Relaxed surfaces of ZrSb2 (I4/mcm)

Miller indices refer to the conventional cell with roughly a = 6.8 Å, c = 6.1 Å. A slab's termination, or an adsorbate's site, needn't be the most stable one. Unless it was free, the lattice is the bulk crystal's, which may come from another functional.

A (110) slab (16 Sb and 8 Zr atoms), relaxed in r2SCAN:
24
Lattice="5.7635 0 0 -1.0793 10.5323 0 0 0 24.6661" pbc="T T F"
Sb 0.596 3.522 7.916
Sb 2.938 8.788 7.916
Sb 2.131 1.158 8.734
Sb 4.473 6.425 8.734
Zr 4.983 1.373 9.917
Zr 3.116 3.904 9.919
Zr 1.562 6.64 9.917
Zr -0.306 9.17 9.919
Sb 0.234 4.077 10.72
Sb 2.576 9.343 10.72
Sb 0.822 0.536 12.333
Sb 3.231 2.097 12.333
Sb 3.164 5.802 12.333
Sb -0.19 7.363 12.333
Sb 0.398 3.823 13.946
Sb 2.74 9.089 13.946
Zr 4.833 1.26 14.749
Zr 3.279 3.995 14.747
Zr 1.412 6.526 14.749
Zr -0.142 9.261 14.747
Sb 1.922 1.475 15.932
Sb 4.264 6.741 15.932
Sb 0.035 4.377 16.75
Sb 2.378 9.643 16.75

A (110) slab with F added as an adsorbate (1 F, 32 Sb and 16 Zr atoms), relaxed in r2SCAN with the first 28 atoms held:
49
Lattice="4.6842 10.5323 0 -11.527 0 0 0 0 24.6661" pbc="T T F"
Sb -5.168 3.522 6.666
Sb 0.596 3.522 6.666
Sb -2.825 8.788 6.666
Sb 2.938 8.788 6.666
Sb -9.396 1.158 7.484
Sb -3.633 1.158 7.484
Sb -7.054 6.425 7.484
Sb -1.291 6.425 7.484
Zr -6.544 1.373 8.667
Zr -0.78 1.373 8.667
Zr -8.411 3.904 8.669
Zr -2.648 3.904 8.669
Zr -4.202 6.64 8.667
Zr 1.562 6.64 8.667
Zr -6.069 9.17 8.669
Zr -0.306 9.17 8.669
Sb -5.53 4.077 9.47
Sb 0.234 4.077 9.47
Sb -3.188 9.343 9.47
Sb 2.576 9.343 9.47
Sb -10.705 0.536 11.083
Sb -4.942 0.536 11.083
Sb -8.296 2.097 11.083
Sb -2.532 2.097 11.083
Sb -8.363 5.802 11.083
Sb -2.6 5.802 11.083
Sb -5.954 7.363 11.083
Sb -0.19 7.363 11.083
Sb 2.789 9.135 12.607
Sb -2.98 9.04 12.664
Sb -5.414 3.822 12.756
Sb 0.282 3.862 12.96
Zr -6.758 1.235 13.502
Zr -0.995 1.198 13.519
Zr -8.306 4.056 13.55
Zr -4.327 6.538 13.519
Zr 1.506 6.636 13.468
Zr -5.836 9.267 13.469
Zr -0.132 9.27 13.453
Zr -2.593 3.96 13.716
Sb -7.216 6.814 14.627
Sb -3.956 1.329 14.696
Sb -9.646 1.47 14.711
Sb -1.313 6.803 14.683
Sb 2.352 9.509 15.44
Sb -5.873 4.428 15.535
Sb -3.339 9.574 15.459
F -2.354 3.89 15.638
Sb 0.755 4.776 15.66
